Relaxed surfaces of BNi13Pd3 (R-3m)

Miller indices refer to the conventional cell with roughly a = 10.2 Å, c = 6.3 Å. A slab's termination, or an adsorbate's site, needn't be the most stable one. Unless it was free, the lattice is the bulk crystal's, which may come from another functional.

A (40-41) slab (5 B, 65 Ni and 15 Pd atoms, net moment 49.6 μB), relaxed in r2SCAN with the first 34 atoms held:
85
Lattice="10.2 0 0 5.1 8.9221 0 0 0 23.7296" pbc="T T F"
Ni 10.2 4.32 10.228
Ni 3.847 6.657 10.231
Ni 6.353 6.657 10.231
Ni 8.859 6.751 10.198
Ni 11.541 6.751 10.198
Ni 3.759 2.127 10.336
Ni 6.441 2.127 10.336
Ni 8.947 2.221 10.303
Ni 11.453 2.221 10.303
Pd 2.55 4.439 10.267
Pd 7.65 4.439 10.267
Ni 5.1 4.558 10.306
Pd 5.1 8.9 10.267
Ni 7.694 8.9 10.267
Ni 10.2 8.9 10.267
Ni 12.706 8.9 10.267
B 10.2 5.919 11.309
Ni 3.847 0.694 12.316
Ni 6.353 0.694 12.316
Ni 1.341 0.788 12.283
Ni 8.859 0.788 12.283
Ni 5.1 7.28 12.313
Ni 2.506 2.937 12.352
Pd 5.1 2.937 12.352
Ni 7.694 2.937 12.352
Ni 10.2 2.937 12.352
Ni 8.859 5.087 12.42
Ni 11.541 5.087 12.42
Ni 3.847 5.18 12.388
Ni 6.353 5.18 12.388
Pd 7.65 7.398 12.352
Pd 12.75 7.398 12.352
Ni 10.2 7.517 12.391
B 5.1 8.878 13.394
B 10.2 0.265 7.814
Pd 2.482 1.463 8.139
Pd 7.718 1.463 8.139
Ni 3.802 3.814 8.114
Ni 6.398 3.814 8.114
Pd 10.2 5.978 8.128
Ni 5.1 1.324 8.213
Ni 8.828 3.844 8.162
Ni 11.572 3.844 8.162
Ni 5.1 5.932 8.248
Ni 7.604 5.945 8.202
Ni 12.796 5.945 8.202
Ni 6.487 8.011 8.25
Ni 13.913 8.011 8.25
Ni 10.2 2.007 8.309
Ni 8.925 8.183 8.253
Ni 11.475 8.183 8.253
B 5.1 2.941 9.213
Ni 5.1 1.341 14.392
Pd 2.555 1.441 14.423
Pd 7.645 1.441 14.423
Ni 3.771 3.741 14.385
Ni 6.429 3.741 14.385
Ni 8.945 3.661 14.423
Ni 11.455 3.661 14.423
Ni 5.1 5.906 14.434
Pd 10.2 5.902 14.427
Ni 10.2 1.549 14.466
Ni 7.612 5.902 14.459
Ni 12.788 5.902 14.459
Ni 6.423 8.06 14.511
Ni 8.933 8.131 14.463
Ni 11.467 8.131 14.463
Ni 13.977 8.06 14.511
B 5.1 2.922 15.546
Ni 10.2 8.818 16.431
Ni 8.947 2.202 16.49
Ni 11.453 2.202 16.49
Ni 10.2 4.345 16.452
Ni 5.1 4.585 16.487
Ni 3.814 6.647 16.461
Ni 6.386 6.647 16.461
Ni 8.909 6.7 16.464
Ni 11.491 6.7 16.464
Ni 7.709 8.801 16.475
Ni 12.691 8.801 16.475
Ni 3.768 2.042 16.58
Ni 6.432 2.042 16.58
Pd 2.528 4.415 16.558
Pd 7.672 4.415 16.558
Pd 5.1 8.886 16.573

A (0001) slab (5 B, 65 Ni and 15 Pd atoms, net moment 49.3 μB), relaxed in r2SCAN with the first 34 atoms held:
85
Lattice="10.2 0 0 5.1 8.8335 0 0 0 23.8542" pbc="T T F"
B 10.2 5.889 10.398
Ni 3.759 2.17 11.351
Ni 6.441 2.17 11.351
Ni 5.1 4.493 11.351
Ni 0 0 11.45
Ni 2.506 0 11.45
Pd 5.1 0 11.45
Ni 7.694 0 11.45
Ni 1.253 2.17 11.45
Ni 8.947 2.17 11.45
Ni 10.2 4.341 11.55
Pd 2.55 4.417 11.45
Pd 7.65 4.417 11.45
Ni 3.847 6.663 11.45
Ni 6.353 6.663 11.45
Ni 8.859 6.663 11.55
Ni 11.541 6.663 11.55
B 5.1 2.944 12.503
Ni 10.2 1.548 13.457
Ni 6.441 8.059 13.457
Ni 13.959 8.059 13.457
Pd 2.55 1.472 13.556
Pd 7.65 1.472 13.556
Ni 8.947 3.719 13.556
Ni 11.453 3.719 13.556
Pd 5.1 5.889 13.556
Ni 7.694 5.889 13.556
Ni 10.2 5.889 13.556
Ni 12.706 5.889 13.556
Ni 8.947 8.059 13.556
Ni 11.453 8.059 13.556
Ni 5.1 1.396 13.655
Ni 3.759 3.719 13.655
Ni 6.441 3.719 13.655
Pd 2.566 1.481 7.221
Pd 7.634 1.481 7.221
Ni 10.2 1.598 7.191
Pd 5.1 5.871 7.221
Ni 6.484 8.035 7.191
Ni 13.917 8.035 7.191
Ni 5.1 1.466 7.344
Ni 3.82 3.684 7.344
Ni 6.38 3.684 7.344
Ni 8.919 3.743 7.28
Ni 11.481 3.743 7.28
Ni 7.702 5.853 7.28
Ni 10.2 5.889 7.344
Ni 12.698 5.853 7.28
Ni 8.982 8.071 7.28
Ni 11.418 8.071 7.28
B 0 0 8.226
Ni 3.841 0.772 9.324
Ni 6.359 0.772 9.324
Ni 2.589 2.94 9.324
Ni 7.611 2.94 9.324
Ni 3.848 5.121 9.324
Ni 6.352 5.121 9.324
Ni 8.855 5.112 9.266
Ni 11.545 5.112 9.266
Ni 10.2 7.442 9.266
Ni 1.321 0.762 9.438
Ni 8.879 0.762 9.438
Ni 5.1 2.944 9.355
Pd 10.2 2.944 9.375
Ni 5.1 7.309 9.438
Pd 7.65 7.361 9.375
Pd 12.75 7.361 9.375
B 0 0 14.641
Ni 8.821 5.093 15.549
Ni 11.579 5.093 15.549
Ni 10.2 7.482 15.549
Ni 3.874 0.785 15.646
Ni 6.326 0.785 15.646
Ni 5.1 2.944 15.602
Ni 2.617 2.962 15.646
Ni 7.583 2.962 15.646
Ni 3.843 5.086 15.646
Ni 6.357 5.086 15.646
Ni 1.361 0.786 15.72
Ni 8.839 0.786 15.72
Pd 10.2 2.942 15.686
Ni 5.1 7.261 15.72
Pd 7.648 7.363 15.686
Pd 12.752 7.363 15.686
B 10.2 5.889 16.482

A (02-21) slab (3 B, 39 Ni and 9 Pd atoms, net moment 28.3 μB), relaxed in r2SCAN with the first 17 atoms held:
51
Lattice="7.2397 0 0 -0.0544 7.2395 0 0 0 23.4796" pbc="T T F"
Ni 3.692 1.756 10.76
Ni 0.014 1.875 10.765
Ni 5.457 3.535 10.76
Ni 1.837 3.597 10.822
Ni 0.04 5.256 10.817
Ni 3.602 5.375 10.822
B 0 7.186 10.791
Ni 1.93 7.16 10.817
Ni 5.31 7.211 10.765
Ni 3.634 3.579 12.481
Pd 1.864 1.742 12.601
Pd 5.484 1.742 12.601
Ni 0.072 3.584 12.601
Ni 1.837 5.362 12.601
Pd 5.457 5.362 12.601
Ni 3.602 7.141 12.601
Ni 0.04 7.146 12.72
B 3.624 3.589 6.901
Ni 3.71 1.707 7.247
Ni 5.506 3.517 7.247
Ni 1.733 3.564 7.181
Ni 0.005 5.371 7.238
Ni 3.634 5.479 7.181
Ni 1.815 7.194 7.238
Ni 5.457 0.036 7.302
Ni 7.19 1.783 7.302
Ni -0.047 7.232 8.858
Pd 1.846 1.76 8.973
Ni 5.45 1.776 9.014
Ni -0.005 3.545 8.975
Ni 3.666 3.547 9.03
Pd 1.819 5.38 8.965
Pd 5.439 5.38 8.973
Ni 3.64 7.218 8.975
Ni 3.685 1.609 14.424
Ni 0.062 1.731 14.427
B 3.668 3.545 14.412
Ni 5.604 3.542 14.424
Ni 1.741 3.587 14.416
Ni 0.065 5.366 14.422
Ni 3.612 5.471 14.416
Ni 1.82 7.134 14.422
Ni 5.455 7.165 14.427
Ni 5.528 1.699 16.008
Ni -0.012 7.197 16.034
Ni 0.005 3.49 16.105
Ni 3.696 7.209 16.105
Pd 1.869 1.732 16.263
Ni 3.773 3.441 16.257
Pd 1.826 5.373 16.277
Pd 5.467 5.358 16.263

A (11-20) slab (3 B, 39 Ni and 9 Pd atoms, net moment 27.7 μB), relaxed in r2SCAN with the first 17 atoms held:
51
Lattice="6.2541 0 0 2.1266 5.9479 0 0 0 28.4149" pbc="T T F"
Ni 3.127 0 12.24
Pd 5.222 1.487 12.284
Ni 1.063 2.974 12.328
Pd 3.159 4.461 12.284
Ni 1.117 0.824 13.493
Ni 7.264 5.124 13.493
Ni 3.107 2.243 13.581
Ni 5.274 3.705 13.581
B 0 0 14.834
Pd 3.127 0 14.834
Ni 5.184 1.606 14.834
Ni 1.063 2.974 14.834
Ni 3.197 4.342 14.834
Ni 3.107 2.243 16.087
Ni 5.274 3.705 16.087
Ni 1.117 0.824 16.175
Ni 7.264 5.124 16.175
Pd 5.269 1.433 7.162
Pd 3.112 4.515 7.162
Ni 1.063 2.974 7.29
Ni 3.127 0 7.38
Ni 3.126 2.189 8.381
Ni 5.255 3.759 8.381
Ni 1.102 0.754 8.46
Ni 7.278 5.194 8.46
Ni 3.127 0 9.738
Ni 5.263 1.362 9.703
Pd 1.063 2.974 9.745
Ni 3.118 4.586 9.703
B 4.19 2.974 9.78
Ni 1.076 0.722 10.996
Ni 7.304 5.226 10.996
Ni 3.063 2.138 11.092
Ni 5.317 3.81 11.092
Ni 3.127 0 17.403
Pd 5.224 1.483 17.377
Ni 1.063 2.974 17.375
Pd 3.157 4.465 17.377
Ni 3.075 2.166 18.587
Ni 5.306 3.782 18.587
Ni 1.077 0.742 18.676
Ni 7.304 5.206 18.676
Ni 3.127 0 19.853
Ni 5.281 1.405 19.949
Ni 3.1 4.543 19.949
B 4.19 2.974 19.993
Pd 1.063 2.974 20.073
Ni 1.07 0.648 21.039
Ni 7.311 5.3 21.039
Ni 3.132 1.957 21.164
Ni 5.249 3.991 21.164

A (21-31) slab (4 B, 52 Ni and 12 Pd atoms, net moment 38.3 μB), relaxed in r2SCAN with the first 26 atoms held:
68
Lattice="6.2541 0 0 0.0629 10.2767 0 0 0 25.5055" pbc="T T F"
Ni 5.234 1.428 10.914
Ni 5.323 3.871 10.868
Ni 5.37 6.647 10.91
Ni 5.317 9.091 10.965
Ni 1.146 2.696 11.639
Pd 1.095 0.127 11.665
Pd 1.126 5.266 11.665
B 4.253 5.266 11.665
Ni 1.106 7.835 11.69
Ni 3.19 1.44 12.365
Ni 3.136 3.885 12.42
Ni 3.273 9.104 12.416
Ni 3.183 6.66 12.462
Ni 5.2 0.103 13.044
Pd 5.285 2.709 13.141
Ni 5.317 7.848 13.141
Ni 5.37 5.316 13.238
Ni 1.196 9.035 13.82
Ni 1.18 1.534 13.862
Ni 1.126 3.978 13.917
Ni 1.106 6.591 13.866
B 0.063 0.153 14.617
Pd 3.19 0.153 14.617
Ni 3.17 2.722 14.642
Pd 3.221 5.291 14.617
Ni 3.273 7.86 14.591
Pd 1.036 2.714 7.268
Ni 1.174 10.274 7.335
Ni 1.28 5.292 7.438
Ni 1.227 7.755 7.457
Ni 3.306 8.927 7.802
Ni 3.166 1.498 8.019
Ni 3.193 6.507 8.019
Ni 3.161 3.931 8.061
Pd 5.198 0.084 8.6
Pd 5.288 5.211 8.581
Ni 5.326 7.778 8.675
Ni 5.214 2.647 8.773
B 2.336 10.243 8.768
Ni 1.067 1.438 9.48
Ni 1.131 3.918 9.471
Ni 1.113 6.53 9.463
Ni 1.017 9 9.51
Ni 3.166 5.218 10.109
Ni 3.212 2.671 10.221
Pd 3.227 7.873 10.192
Ni 3.288 0.17 10.352
Ni 5.325 6.588 15.339
Ni 5.225 1.522 15.424
Ni 5.338 4.001 15.382
Ni 5.248 9.06 15.378
Ni 1.146 2.709 16.036
Ni 1.131 5.264 16.077
Pd 1.187 7.89 16.055
Ni 1.172 0.203 16.192
Ni 3.267 3.835 16.806
Ni 3.307 6.735 16.824
Ni 3.201 1.459 16.862
Ni 3.267 9.171 16.894
Ni 5.342 2.723 17.507
Ni 5.331 7.872 17.538
Pd 5.198 5.288 17.64
Pd 5.277 0.159 17.652
B 2.61 5.281 17.855
Ni 1.128 1.552 18.112
Ni 1.144 3.982 18.085
Ni 1.148 6.522 18.15
Ni 1.178 9.091 18.182
